Relaxed structures: amorphous Y57Sc43 oxide

A learned potential made each cell by melting and quenching, and DFT then relaxed it at 0 K.

A cell of the glass, with its volume free (O60Sc17Y23), relaxed in r2SCAN+rVV10:
100
Lattice="11.0994 0 0 0 11.0994 0 0 0 11.0994" pbc="T T T"
O 1.728 1 0.123
O 4.784 1.933 0.258
Y 4.834 7.843 0.399
O 10.212 3.458 0.621
O 8.153 4.987 0.948
O 1.296 5.973 1.07
Y 1.149 2.918 1.161
O 6.695 7.202 1.345
O 9.398 7.908 1.272
O 5.209 9.895 1.298
Sc 0.833 10.788 1.348
Sc 8.303 3.024 1.454
Y 10.289 5.608 1.491
Sc 1.894 7.895 1.591
Sc 4.643 2.897 1.94
Y 7.288 9.322 2.03
O 3.576 7.077 2.099
O 6.426 3.661 2.518
O 2.259 9.759 2.492
O 0.547 1.256 2.704
O 2.845 3.46 2.689
Sc 7.089 5.703 2.655
O 0.285 4.239 2.948
O 10.672 9.933 2.889
O 7.496 0.091 3.223
Sc 9.963 8.086 3.163
Y 4.195 10.554 3.183
O 4.784 1.529 3.267
Y 2.125 5.515 3.293
O 0.756 7.404 3.261
O 8.814 2.639 3.434
O 9.065 6.027 3.517
Y 9.685 0.548 3.874
O 8.359 8.781 4.143
O 5.513 9.132 4.074
Y 6.713 1.988 4.214
Y 1.766 2.18 4.291
O 6.395 6.345 4.331
Sc 1.208 9.76 4.32
Y 10.068 4.202 4.704
O 2.551 0.121 4.777
O 3.401 5.901 5.089
Sc 6.956 10.043 5.155
O 0.982 4.728 5.49
Y 8.134 7.008 5.525
Y 4.884 7.484 5.485
O 10.911 2.231 5.64
O 10.79 10.523 5.617
O 8.073 0.674 5.706
O 1.659 8.563 5.769
O 5.454 0.168 5.898
O 2.946 2.535 6.076
O 6.104 2.953 6.087
Y 4.263 4.224 6.273
O 8.856 5.131 6.426
Y 1.708 6.528 6.564
O 10.165 7.506 6.56
O 6.81 8.549 6.603
Y 3.384 0.453 6.908
O 5.74 5.933 6.883
Y 9.745 0.895 7.078
Sc 0.19 9.15 7.119
Sc 6.537 1.152 7.353
Y 1.124 3.269 7.378
Y 7.14 4.295 7.549
O 3.663 7.629 7.483
O 2.736 4.947 7.877
O 8.169 2.334 8.047
O 1.933 10.206 8.119
Sc 9.804 6.305 8.219
O 2.248 1.682 8.43
O 4.922 1.096 8.532
O 11.031 4.725 8.461
O 0.848 7.597 8.543
O 10.287 10.322 8.541
Sc 4.599 6.129 8.637
Sc 6.819 8.77 8.63
O 7.295 10.781 8.604
O 5.158 4.146 8.656
O 10.79 1.898 8.761
Sc 2.818 8.639 9.049
O 8.598 7.91 9.139
O 8.27 5.166 9.176
Sc 0.96 0.443 9.437
Y 3.782 2.75 9.591
O 4.721 9.354 9.631
Y 9.485 3.393 9.652
O 6.127 7.037 9.734
Y 1.431 5.715 9.976
Sc 8.751 0.17 10.096
O 3.326 6.898 10.12
O 10.284 6.34 10.42
Y 10.42 8.616 10.364
Y 5.632 0.041 10.518
O 2.198 3.807 10.596
Sc 7.91 6.542 10.658
O 8.111 1.873 10.941
O 1.44 9.007 11.018
O 7.578 10.012 11.061
O 10.423 10.79 11.089

A cell of the glass, with its volume free (O60Sc17Y23), relaxed in r2SCAN+rVV10:
100
Lattice="11.1452 0 0 0 11.1452 0 0 0 11.1452" pbc="T T T"
Y 2.202 9.144 0.092
Sc 9.536 8.918 0.187
Sc 1.628 3.244 0.428
Y 6.887 5.718 0.388
O 3.602 2.658 0.549
O 0.189 10.069 0.63
Sc 9.29 3.438 0.664
Y 4.152 0.598 0.772
O 8.326 10.212 1.141
O 0.298 1.782 1.156
O 10.958 4.35 1.245
O 1.565 7.24 1.167
Y 6.466 8.952 1.327
O 4.215 8.476 1.418
O 8.222 1.815 1.555
O 10.033 7.263 1.602
Y 3.598 6.1 1.721
O 2.642 10.664 1.83
Sc 6.561 3.04 1.879
O 8.15 4.491 2.097
O 2.323 4.346 2.232
O 6.986 7.033 2.242
Sc 0.745 0.219 2.332
O 5.227 4.456 2.331
O 5.379 1.436 2.506
Sc 8.33 0.267 2.816
Sc 0.525 7.467 2.89
Sc 8.632 6.39 3.026
Sc 3.161 9.081 3.095
Y 3.776 3.037 3.279
Y 0.503 3.729 3.264
O 10.155 0.071 3.381
O 6.873 9.97 3.394
O 2.791 7.174 3.546
O 1.802 1.763 3.556
O 1.132 9.351 3.575
O 0.336 5.89 4.141
Sc 5.666 0.282 4.309
O 9.485 7.988 4.316
O 4.014 10.082 4.541
O 7.487 1.309 4.558
O 10.411 3.215 4.937
O 8.319 5.597 4.914
Y 10.664 9.83 5.006
O 4.411 1.669 5.064
Y 8.23 3.351 5.094
O 3.437 4.268 5.079
Y 7.588 8.814 5.285
Y 2.545 0.555 5.351
Y 2.409 6.073 5.395
O 5.931 7.558 5.657
O 0.504 0.29 5.989
Y 10.19 6.389 6.112
O 6.176 10.477 6.154
Sc 4.638 8.952 6.338
O 6.461 3.773 6.356
Sc 10.985 2.101 6.469
O 8.964 10.271 6.457
Sc 7.683 0.61 6.746
Y 4.415 3.111 6.698
Y 6.867 5.866 6.713
O 3.232 7.572 6.753
O 11.117 8.439 6.758
O 8.897 2.213 6.9
O 2.103 2.245 6.954
O 0.927 5.631 6.95
O 3.275 10.533 7.231
O 8.453 7.764 7.352
O 8.906 5.217 7.599
Y 1.808 8.872 7.848
O 10.874 3.184 8.144
Sc 9.746 9.235 8.109
O 3.866 4.717 8.207
Y 1.633 4.131 8.322
O 5.195 8.693 8.291
O 7.046 0.715 8.592
Sc 2.437 0.874 8.588
Sc 9.053 3.464 8.581
O 4.342 1.858 8.675
O 0.799 10.613 8.773
Y 5.171 10.758 8.831
O 6.54 5.951 8.938
Y 4.324 6.821 8.979
Sc 8.445 6.673 9.157
O 2.428 7.794 9.584
O 10.225 7.745 9.668
O 1.536 2.129 9.842
O 9.295 10.362 9.769
Y 4.677 3.629 10.066
O 3.263 10.791 10.112
O 9.328 2.18 10.195
Y 11.015 0.676 10.335
O 1.684 4.845 10.372
O 9.037 5.033 10.418
Y 7.788 0.625 10.659
O 7.705 7.761 10.862
O 4.713 5.782 10.962
O 5.875 10.746 11.02
O 6.608 3.362 11.055
Y 0.057 6.146 11.054

A cell of the glass, with its volume free (O60Sc17Y23), relaxed in r2SCAN+rVV10:
100
Lattice="11.0074 0 0 0 11.0074 0 0 0 11.0074" pbc="T T T"
O 7.114 6.365 0.04
O 1.171 5.583 0.188
O 3.04 8.215 0.197
O 3.296 2.928 0.388
O 4.387 5.712 0.357
Sc 7.045 10.436 0.715
Sc 1.642 3.772 0.985
Y 9.822 1.475 1.229
Y 5.402 7.485 1.156
Y 4.302 1.224 1.406
O 6.051 2.828 1.433
Sc 8.046 4.966 1.471
O 0.385 8.731 1.525
Y 9.166 8.334 1.566
Y 1.928 7.014 1.686
O 9.49 6.187 2.14
O 8.712 10.661 2.058
O 2.566 10.8 2.129
Y 4.707 4.299 2.23
O 7.079 8.471 2.365
O 5.692 10.838 2.405
O 0.863 2.757 2.571
O 6.436 5.553 2.613
O 8.834 3.086 2.706
O 2.613 5.057 2.71
O 3.909 7.706 2.855
O 3.431 2.338 3.322
Sc 1.823 1.074 3.545
O 10.81 0.57 3.712
Y 0.382 9.368 3.71
Y 4.215 9.706 3.748
O 1.096 7.3 3.798
Y 7.487 10.557 3.825
Sc 10.394 2.943 3.989
O 9.439 8.418 3.99
Sc 2.127 3.788 4.186
Sc 10.231 6.332 4.22
Y 6.988 7.101 4.152
Y 7.322 3.361 4.471
O 5.186 3.679 4.549
O 0.237 4.642 4.62
O 8.426 5.428 4.736
Y 3.098 6.695 4.655
O 3.019 0.171 4.927
O 6.046 9.306 4.931
O 6.408 1.211 5.055
Sc 4.467 1.773 5.253
O 1.072 2.269 5.303
O 5.214 6.426 5.363
O 9.206 2.325 5.498
O 3.35 8.576 5.58
O 2.749 4.857 5.77
O 8.612 10.678 5.792
Sc 10.502 0.685 5.884
O 0.402 9.861 5.94
Sc 9.273 8.813 6.146
O 7.672 7.668 6.239
O 10.322 6.948 6.31
O 7.219 3.843 6.673
Y 5.031 4.621 6.699
Y 5.425 8.118 6.778
Sc 6.67 0.036 6.851
O 4.212 2.624 6.959
Y 0.936 4.296 6.958
Y 8.392 5.72 7.023
Y 2.534 9.943 6.985
O 4.628 10.89 7.185
Sc 8.631 2.563 7.411
O 10.367 1.123 7.934
O 9.848 4.078 7.876
O 6.586 9.472 8.149
O 6.385 6.313 8.156
Sc 10.853 7.581 8.219
O 9.426 9.122 8.151
O 7.649 1.059 8.258
O 3.824 8.367 8.294
O 0.969 5.903 8.448
O 1.694 3.05 8.516
O 3.941 5.065 8.66
O 1.269 8.699 9.01
Y 3.773 2.685 9.088
O 9.335 6.541 9.083
O 5.884 3.425 9.349
Y 4.739 10.118 9.328
Sc 9.162 10.826 9.287
Sc 0.777 1.545 9.362
Y 7.618 7.93 9.379
O 2.59 0.395 9.49
Y 2.742 6.76 9.465
Sc 5.687 5.307 9.805
Y 10.388 4.787 9.927
O 10.813 0.174 10.572
O 5.503 0.756 10.646
Sc 6.927 2.412 10.657
O 5.94 8.993 10.742
O 8.576 9.329 10.721
O 8.234 0.93 10.862
O 0.199 2.846 10.88
O 8.505 3.819 10.877
Y 1.54 9.816 10.917

A cell of the glass, with its volume free (O60Sc18Y22), relaxed in r2SCAN+rVV10:
100
Lattice="10.9947 0 0 0 10.9947 0 0 0 10.9947" pbc="T T T"
Y 7.14 0.294 0.189
Y 2.453 7.86 0.181
O 6.938 4.782 0.334
Y 10.805 5.614 0.341
O 0.107 1.001 0.403
O 4.324 6.683 0.357
Sc 8.86 8.634 0.682
Sc 0.519 10.211 1.088
O 10.818 3.632 1.244
O 7.321 7.462 1.216
O 4.459 4.074 1.312
O 1.705 5.737 1.494
O 2.407 9.768 1.455
O 5.585 10.504 1.557
Y 3.674 0.75 1.8
Sc 9.921 1.94 1.783
Sc 6.274 3.252 1.756
O 10.546 8.468 1.792
Y 5.38 8.366 2
O 8.332 10.16 1.98
O 2.03 2.238 2.249
Sc 3.694 5.685 2.17
O 8.032 1.969 2.624
Sc 7.613 6.17 2.792
O 3.381 7.678 2.805
O 5.276 1.872 2.875
Y 0.957 4.352 3.111
O 5.634 6.501 3.109
O 0.178 10.784 3.075
O 6.921 4.349 3.309
O 9.643 5.348 3.281
Sc 9.601 9.406 3.448
Y 6.798 0.23 3.48
Y 1.937 9.066 3.624
O 10.682 2.598 3.749
O 3.222 4.845 3.886
Sc 1.309 1.301 4.024
O 2.983 10.963 3.956
O 8.367 7.674 4.065
O 5.764 9.229 4.198
Y 8.69 3.509 4.277
Y 4.977 2.966 4.738
Y 4.487 6.786 4.892
O 0.04 8.628 4.921
O 8.513 10.362 4.902
O 1.154 5.984 4.991
Y 9.98 6.559 5.209
O 2.639 2.601 5.299
O 5.773 0.928 5.417
O 3.102 8.5 5.56
Sc 7.242 8.618 5.568
O 7.066 3.108 5.679
Y 4.293 10.433 5.781
O 0.567 0.687 5.894
Sc 2.567 4.647 5.851
O 4.662 4.73 6.011
O 9.002 4.852 6.108
O 6.189 6.978 6.256
Sc 10.26 10.137 6.296
Sc 1.52 7.567 6.479
Y 7.32 1.434 7.025
Sc 1.677 1.883 7.007
Y 6.723 4.915 7.015
O 8.844 8.457 7.092
O 6.007 9.501 7.06
O 1.17 3.878 7.186
O 2.877 6.298 7.284
O 0.011 6.407 7.449
O 3.394 0.671 7.537
O 0.789 9.246 7.519
O 9.01 0.029 7.59
Sc 10.011 4.42 7.84
O 9.056 2.624 8.18
O 6.142 3.024 8.211
Y 4.98 7.733 8.25
Sc 7.596 9.633 8.415
Sc 1.771 5.195 8.702
O 8.342 5.188 8.806
O 1.005 1.409 8.864
Y 10.484 8.005 8.863
O 6.576 0.41 9.006
O 5.717 5.792 8.964
Y 2.166 10.437 9.036
Y 4.662 1.737 9.185
Y 9.954 0.927 9.38
O 3.458 8.749 9.414
O 6.692 8.253 9.535
O 3.175 3.899 9.61
O 0.208 4.239 9.66
Y 7.645 3.306 9.805
O 1.145 6.713 9.909
O 8.823 9.967 10.133
Sc 7.357 6.45 10.175
O 0.672 9.378 10.27
Sc 4.749 4.885 10.514
O 9.334 7.04 10.504
O 3.136 0.987 10.611
Y 1.556 2.641 10.878
O 8.713 1.831 10.985
O 5.948 2.184 10.962

A cell of the glass, with its volume free (O60Sc17Y23), relaxed in r2SCAN+rVV10:
100
Lattice="11.0272 0 0 0 11.0272 0 0 0 11.0272" pbc="T T T"
O 7.783 4.062 0.152
Y 3.593 8.741 0.272
O 7.759 0.977 0.445
Y 0.897 0.097 0.595
O 1.475 8.28 0.748
Y 0.534 6.258 0.788
Sc 3.805 1.619 1.015
O 0.062 4.129 1.045
O 9.631 7.062 1.049
O 7.595 9.344 1.025
Sc 7.982 5.843 1.224
O 6.02 6.506 1.186
Y 9.155 2.858 1.329
O 5.152 10.02 1.256
O 3.398 3.458 1.789
Y 4.009 5.648 1.762
O 2.654 0.307 2.012
Sc 6.352 8.301 2.176
Y 7.131 0.32 2.502
O 1.944 5.943 2.545
O 3.889 7.979 2.528
O 5.067 1.328 2.722
O 0.107 1.815 2.776
O 8.4 4.748 2.826
O 0.697 9.898 2.822
Sc 1.644 8.04 2.98
O 7.966 2.234 3.092
Y 1.079 3.864 3.093
O 7.727 7.434 3.299
Y 4.165 10.183 3.307
Sc 4.149 2.843 3.668
O 4.794 4.832 3.746
O 8.778 10.791 3.725
Sc 1.468 0.581 3.779
O 6.165 9.617 3.773
O 10.973 7.463 3.898
Sc 10.118 9.474 4.023
Y 6.94 3.778 4.355
Y 9.276 6.06 4.392
Y 9.635 1.737 4.518
O 2.348 2.622 4.484
O 10.506 4.128 4.514
O 2.359 8.22 4.917
O 3.019 10.938 4.931
O 0.005 0.001 5.115
Y 3.689 6.398 5.163
Y 7.036 8.218 5.261
O 5.225 2.511 5.356
O 7.223 5.676 5.478
O 1.746 5.522 5.741
O 9.299 8.38 5.658
O 7.934 2.315 5.894
Y 0.615 7.458 6.143
O 4.912 8.163 6.222
O 10.728 2.343 6.436
Sc 0.315 4.288 6.546
O 10.138 5.888 6.63
Y 3.338 2.921 6.667
Y 3.06 9.585 6.67
O 7.183 9.998 6.686
O 4.255 5.092 6.782
Y 6.228 1.08 6.869
Sc 0.488 0.566 7.002
Sc 6.207 5.375 7.277
O 0.607 9.515 7.329
O 2.361 0.954 7.48
Sc 8.959 2.558 7.633
Y 9.194 9.481 7.571
O 2.37 7.626 7.831
O 6.906 7.137 7.901
O 4.714 10.557 7.882
Sc 5.978 8.973 7.969
O 9.813 0.54 8.056
O 4.79 2.268 8.135
O 1.927 3.849 8.074
O 7.581 4.16 8.056
O 10.207 3.881 8.559
Y 9.081 5.794 8.629
O 7.533 1.533 8.702
Y 3.015 5.706 8.692
O 9.924 7.849 8.895
Sc 3.53 0.803 9.119
O 5.284 5.044 9.235
Y 0.95 8.5 9.386
O 7.809 9.796 9.38
Y 6.357 3.066 9.727
O 0.996 5.872 9.781
O 5.368 8.697 9.908
Sc 9.067 0.494 9.969
Y 0.752 3.378 9.99
O 2.444 10.143 9.976
Sc 5.877 6.713 10.138
O 7.855 6.706 10.313
O 5.085 1.169 10.55
O 10.375 9.956 10.526
O 2.304 1.773 10.59
O 3.708 6.586 10.741
Sc 8.903 8.45 10.749
Sc 6.352 10.48 10.71
O 10.451 1.706 10.796

A cell of the glass, with its volume free (O60Sc17Y23), relaxed in r2SCAN+rVV10:
100
Lattice="11.0273 0 0 0 11.0273 0 0 0 11.0273" pbc="T T T"
O 0.699 3.957 0.121
O 10.835 7.258 0.115
Y 5.707 3.07 0.194
O 7.691 4.033 0.169
O 10.698 10.183 0.483
O 8.011 10.241 0.724
Y 5.739 10.791 0.906
Y 3.988 6.921 0.997
O 5.591 8.544 1.068
O 3.846 0.895 1.363
Y 2.662 3.208 1.401
O 2.254 8.151 1.534
Sc 0.426 0.715 1.628
O 6.701 1.729 1.639
Y 0.614 5.862 1.555
Y 9.405 8.598 1.671
O 9.741 1.878 1.825
Y 7.308 5.692 1.761
O 2.673 5.341 2.045
O 4.756 3.665 2.144
Sc 8.19 0.538 2.439
O 9.952 5.005 2.545
O 5.392 6.395 2.616
O 1.486 2.152 2.916
O 8.024 7.427 3.025
O 10.96 7.584 2.986
O 1.148 10.484 3.05
O 9.464 10.233 3.203
O 6.489 10.499 3.156
O 7.588 4.2 3.273
Sc 6.112 2.855 3.355
Y 5.967 8.387 3.393
Sc 1.724 8.509 3.395
Y 3.191 0.432 3.49
Y 9.425 3.201 3.746
O 3.778 9.357 3.808
Y 4.056 5.414 4.019
O 7.773 1.692 4.229
O 4.889 1.522 4.388
Y 9.539 6.528 4.366
O 2.447 6.95 4.596
Sc 10.661 10.431 4.78
Sc 1.17 2.67 4.851
Sc 6.445 0.411 5.009
O 2.648 4.004 5.045
O 10.59 1.448 5.058
O 5.65 4.052 5.158
O 5.169 7.35 5.193
O 10.883 4.525 5.359
O 2.522 1.372 5.463
O 1.463 9.583 5.543
O 9.827 8.321 5.62
Sc 3.507 8.482 5.658
O 8.169 5.469 6.022
Y 4.098 2.8 6.279
O 6.768 9.961 6.277
Y 1.825 5.597 6.441
Sc 7.096 3.405 6.477
O 6.105 1.687 6.767
O 8.956 2.984 6.839
Y 6.078 6.244 6.78
O 4.064 5.201 6.911
O 10.16 10.548 6.937
Sc 9.725 4.835 7.108
O 3.978 9.927 7.083
Y 2.055 0.214 7.216
O 2.47 7.57 7.227
Y 8.405 8.999 7.214
Y 0.436 8.53 7.264
Sc 10.009 1.443 7.426
O 10.849 6.462 7.641
O 0.782 2.023 7.821
O 6.364 4.359 8.149
Y 5.637 0.057 8.171
O 3.48 1.467 8.296
O 1.952 4.578 8.384
O 7.811 7.04 8.391
O 5.155 7.388 8.475
Sc 3.52 8.598 8.665
O 1.721 9.711 8.821
O 9.972 8.833 9.048
O 7.408 9.956 9.045
Y 3.89 5.391 9.072
O 9.359 4.776 9.22
Sc 1.644 3.007 9.424
O 9.475 1.389 9.496
Sc 9.749 6.86 9.496
Sc 7.387 5.262 9.598
O 4.415 9.978 9.964
O 5.58 1.213 10.144
O 2.895 7.191 10.08
Y 6.524 8.167 10.073
Sc 9.171 10.531 10.083
Sc 3.499 0.857 10.287
O 3.554 3.329 10.37
O 5.587 5.685 10.722
Y 1.237 8.82 10.768
Y 9.649 3.135 10.9
O 1.593 1.364 10.998
O 8.171 6.96 11.019
